Relaxed surfaces of BaAlGe (P63/mmc)

Miller indices refer to the conventional cell with roughly a = 4.3 Å, c = 10.4 Å. A slab's termination, or an adsorbate's site, needn't be the most stable one. Unless it was free, the lattice is the bulk crystal's, which may come from another functional.

A (10-12) slab (10 Al, 10 Ba and 10 Ge atoms), relaxed in r2SCAN:
30
Lattice="4.342 0 0 0 12.854 0 0 0 29.0146" pbc="T T F"
Al 2.171 1.719 8.02
Ge 0 8.183 8.116
Ba 0 4.499 8.211
Ba 2.171 10.786 8.228
Ge 0 0.717 8.938
Al 2.171 7.293 8.988
Ge 2.171 5.576 10.873
Al 0 12.04 10.941
Ba 2.171 2.046 11.445
Ba 0 8.477 11.547
Al 0 4.915 11.959
Ge 2.171 11.284 11.963
Ge 0 3.376 13.943
Al 2.171 9.851 14.03
Ba 2.171 6.254 14.507
Ba 0 12.681 14.507
Al 2.171 2.656 14.985
Ge 0 9.131 15.072
Ge 2.171 1.223 17.052
Al 0 7.592 17.056
Ba 0 4.031 17.468
Ba 2.171 10.462 17.569
Al 0 0.468 18.073
Ge 2.171 6.932 18.142
Al 2.171 5.214 20.027
Ge 0 11.79 20.077
Ba 2.171 1.721 20.787
Ba 0 8.008 20.804
Ge 0 4.325 20.898
Al 2.171 10.789 20.995

A (10-13) slab (20 Al, 20 Ba and 20 Ge atoms), relaxed in r2SCAN:
60
Lattice="8.6841 0 0 2.171 15.3598 0 0 0 28.56" pbc="T T F"
Ba 8.685 4.199 7.972
Ge 8.684 7.458 8.456
Ge 4.342 7.638 8.528
Ba 2.144 10.002 9.04
Ba 6.541 10 9.038
Al 2.243 6.463 9.133
Al 6.441 6.461 9.129
Al 2.172 13.65 9.528
Al 6.511 13.634 9.515
Ba 2.189 0.829 10.302
Ba 6.495 0.83 10.303
Ge 4.34 12.538 10.309
Ge 8.685 12.539 10.309
Ge 2.173 4.406 10.612
Ge 6.511 4.406 10.61
Al 4.342 3.515 11.459
Al 8.683 3.488 11.481
Ba 4.343 7.076 11.913
Ba 8.683 7.063 11.874
Al 4.339 10.648 11.951
Al 8.687 10.671 11.984
Ge 2.169 9.729 12.845
Ge 6.514 9.741 12.848
Ge 4.343 1.547 13.011
Ge 8.683 1.513 13.012
Ba 2.174 13.338 13.028
Ba 6.511 13.34 13.018
Al 2.175 0.755 14.016
Al 6.509 0.752 14.019
Ba 2.171 4.313 14.28
Ba 6.513 4.313 14.28
Al 2.167 7.871 14.544
Al 6.517 7.873 14.541
Ge 4.343 7.113 15.548
Ge 8.683 7.078 15.549
Ba 4.339 10.647 15.532
Ba 8.686 10.646 15.542
Ge 8.683 14.245 15.712
Ge 4.344 14.257 15.715
Ba 8.683 1.55 16.647
Al 2.174 13.337 16.609
Al 6.51 13.314 16.576
Ba 4.343 1.563 16.686
Al 4.343 5.138 17.079
Al 8.684 5.111 17.101
Ge 2.169 4.22 17.948
Ge 6.515 4.22 17.95
Ba 2.153 7.796 18.258
Ba 6.531 7.796 18.257
Ge 2.173 11.448 18.251
Ge 6.512 11.447 18.251
Al 4.341 10.336 19.032
Al 8.686 10.352 19.045
Al 2.099 2.163 19.427
Al 6.585 2.165 19.431
Ba 4.369 13.984 19.52
Ba 8.656 13.986 19.522
Ge 8.684 0.988 20.032
Ge 4.342 1.168 20.104
Ba 4.341 4.427 20.588

A (0001) slab (4 Al, 4 Ba and 4 Ge atoms), relaxed in r2SCAN with the first 6 atoms held:
12
Lattice="4.342 0 0 -2.171 3.7603 0 0 0 34.0424" pbc="T T F"
Ba 0 0 13.112
Ge 2.171 1.253 15.718
Al 0 2.507 15.718
Ba 0 0 18.324
Al 2.171 1.253 20.93
Ge 0 2.507 20.93
Ba 0 0 8.014
Al 2.171 1.253 10.29
Ge 0 2.507 10.766
Ba 0 0 23.608
Ge 2.171 1.253 25.983
Al 0 2.507 26.316

A (20-23) slab (14 Al, 14 Ba and 14 Ge atoms), relaxed in r2SCAN with the first 15 atoms held:
42
Lattice="4.342 0 0 2.171 23.7048 0 0 0 27.6508" pbc="T T F"
Ge 4.342 17.237 12.034
Ba 2.171 20.126 12.172
Ge 4.342 23.014 12.31
Al 2.171 10.864 12.861
Ba 4.342 13.752 12.999
Al 2.171 16.641 13.136
Ge 4.342 4.49 13.688
Ba 2.171 7.379 13.825
Ge 4.342 10.267 13.963
Al 4.342 21.821 14.514
Ba 4.342 1.005 14.652
Al 2.171 3.894 14.79
Ge 2.171 15.448 15.341
Ba 4.342 18.336 15.479
Ge 2.171 21.225 15.617
Al 2.171 2.077 8.021
Ba 4.342 4.752 8.095
Ba 4.342 22.034 8.69
Ge 2.171 19.395 8.857
Ge 4.342 1.204 9.045
Ba 2.171 15.771 9.482
Al 4.342 12.996 9.632
Al 4.342 18.614 9.846
Ge 2.171 6.368 10.298
Ba 4.342 9.297 10.47
Ge 2.171 12.098 10.648
Al 2.171 23.641 11.211
Ba 2.171 2.84 11.414
Al 4.342 5.762 11.495
Al 4.342 8.873 16.148
Al 4.342 14.713 16.398
Ba 2.171 11.747 16.514
Ge 2.171 2.643 16.977
Ge 2.171 8.077 17.124
Ba 4.342 5.493 17.355
Al 2.171 19.926 17.785
Al 4.342 1.776 18.012
Ba 4.342 22.752 18.201
Ge 4.342 13.525 18.583
Ge 4.342 19.18 18.789
Ba 2.171 16.653 18.998
Al 2.171 13.449 19.895
